Relaxed crystal structures

AgHgVO4 (Cmcm), relaxed in r2SCAN:
{"group": "Cmcm", "cell": {"a": 6.103, "b": 9.939, "c": 6.746}, "sites": [["Hg", "4c", 0, 0.2859, 0.25], ["Ag", "4a", 0, 0, 0], ["V", "4c", 0, 0.6264, 0.25], ["O", "8f", 0, 0.2651, 0.546], ["O", "8g", 0.2244, 0.5267, 0.25]]}

NaHgVO4 (Cmcm), relaxed in r2SCAN:
{"group": "Cmcm", "cell": {"a": 6.057, "b": 9.651, "c": 6.771}, "sites": [["Hg", "4c", 0, 0.2881, 0.25], ["Na", "4a", 0, 0, 0], ["V", "4c", 0, 0.6323, 0.25], ["O", "8f", 0, 0.2569, 0.5455], ["O", "8g", 0.2258, 0.531, 0.25]]}

AgHgVO4 (C2/c), relaxed in r2SCAN:
{"group": "C2/c", "cell": {"a": 6.185, "b": 9.993, "c": 6.745, "beta": 95.32}, "sites": [["Hg", "4e", 0, 0.2857, 0.25], ["Ag", "4a", 0, 0, 0], ["V", "4e", 0, 0.6259, 0.25], ["O", "8f", 0.007, 0.2664, 0.5465], ["O", "8f", 0.2214, 0.5262, 0.2705]]}

KHgVO4 (Cmcm), relaxed in r2SCAN:
{"group": "Cmcm", "cell": {"a": 6.672, "b": 10.227, "c": 6.825}, "sites": [["Hg", "4c", 0, 0.2984, 0.25], ["K", "4a", 0, 0, 0], ["V", "4c", 0, 0.6258, 0.25], ["O", "8f", 0, 0.2715, 0.5417], ["O", "8g", 0.201, 0.5289, 0.25]]}

AgZnVO4 (Cc), relaxed in r2SCAN:
{"group": "Cc", "cell": {"a": 5.318, "b": 8.582, "c": 8.738, "beta": 92.73}, "sites": [["Ag", "4a", 0, -0.0116, 0.25], ["Zn", "4a", 1.019, 0.3096, 0.0624], ["V", "4a", 1.0027, 0.3344, 0.446], ["O", "4a", 0.9229, 0.2587, 0.2685], ["O", "4a", 0.3817, 0.2899, 0.0791], ["O", "4a", 0.8654, 0.4862, -0.0395], ["O", "4a", 0.8219, 0.1415, 0.966]]}

AgZnVO4 (Pc), relaxed in r2SCAN:
{"group": "Pn", "cell": {"a": 6.959, "b": 5.617, "c": 5.417, "beta": 90.29}, "sites": [["Ag", "2a", 0.5, 0.7882, 0], ["Zn", "2a", 0.2587, 0.3164, 0.0064], ["V", "2a", 0.0063, 0.8167, 0.0065], ["O", "2a", 0.9719, 0.807, 0.3177], ["O", "2a", 0.8032, 0.715, 0.8583], ["O", "2a", 0.0502, 0.1041, 0.9157], ["O", "2a", 0.2021, 0.6426, 0.9293]]}

AgZnVO4 (Pc), relaxed in r2SCAN:
{"group": "Pn", "cell": {"a": 7.219, "b": 5.512, "c": 5.433, "beta": 90.41}, "sites": [["Ag", "2a", 0.75, 0.2905, 0], ["Zn", "2a", 0.2431, 0.3086, 0.003], ["V", "2a", -0.0076, 0.8054, 0.0046], ["O", "2a", 0.962, 0.7645, 0.3155], ["O", "2a", 0.8003, 0.7026, 0.8512], ["O", "2a", 0.0298, 0.107, 0.9371], ["O", "2a", 0.1812, 0.6402, 0.9135]]}

AgMnVO4 (Pc), relaxed in r2SCAN:
{"group": "Pn", "cell": {"a": 7.345, "b": 5.567, "c": 5.502, "beta": 90.22}, "sites": [["Ag", "2a", 0.75, 0.2876, 0], ["Mn", "2a", 0.2442, 0.3112, 0.0069], ["V", "2a", 0.9939, 0.8054, 0.0091], ["O", "2a", 0.9681, 0.758, 0.3172], ["O", "2a", 0.8048, 0.6999, 0.8598], ["O", "2a", 0.0257, 0.1073, 0.9484], ["O", "2a", 0.1805, 0.647, 0.9105]]}

AgHgVO4 (Pc), relaxed in r2SCAN:
{"group": "Pn", "cell": {"a": 7.815, "b": 5.627, "c": 5.583, "beta": 93.22}, "sites": [["Ag", "2a", 0.75, 0.309, 0], ["Hg", "2a", 0.2411, 0.2289, -0.0766], ["V", "2a", 0.9883, 0.7887, -0.0026], ["O", "2a", 0.9818, 0.7116, 0.3054], ["O", "2a", 0.8077, 0.6933, 0.8526], ["O", "2a", -0.0021, 0.1024, 0.9645], ["O", "2a", 0.161, 0.6613, 0.8881]]}

TlZnVO4 (Cc), relaxed in r2SCAN:
{"group": "Cc", "cell": {"a": 5.355, "b": 9.666, "c": 9.026, "beta": 90.81}, "sites": [["Tl", "4a", 0, -0.0058, 0.25], ["Zn", "4a", 0.979, 0.3232, 0.0759], ["V", "4a", 0.9724, 0.3345, 0.4637], ["O", "4a", 0.8787, 0.3179, 0.2825], ["O", "4a", 0.3333, 0.2939, 0.0657], ["O", "4a", 0.8708, 0.5068, 0.022], ["O", "4a", 0.7901, 0.1784, 0.9774]]}

AgZnVO4 (Pc), relaxed in PBEsol:
{"group": "Pn", "cell": {"a": 6.851, "b": 5.634, "c": 5.43, "beta": 90.35}, "sites": [["Ag", "2a", 0.5, 0.7955, 0], ["Zn", "2a", 0.2588, 0.318, 0.0055], ["V", "2a", 0.0059, 0.8192, 0.0045], ["O", "2a", 0.971, 0.8127, 0.3151], ["O", "2a", 0.8, 0.7147, 0.857], ["O", "2a", 0.0495, 0.1047, 0.9089], ["O", "2a", 0.2056, 0.6442, 0.9308]]}
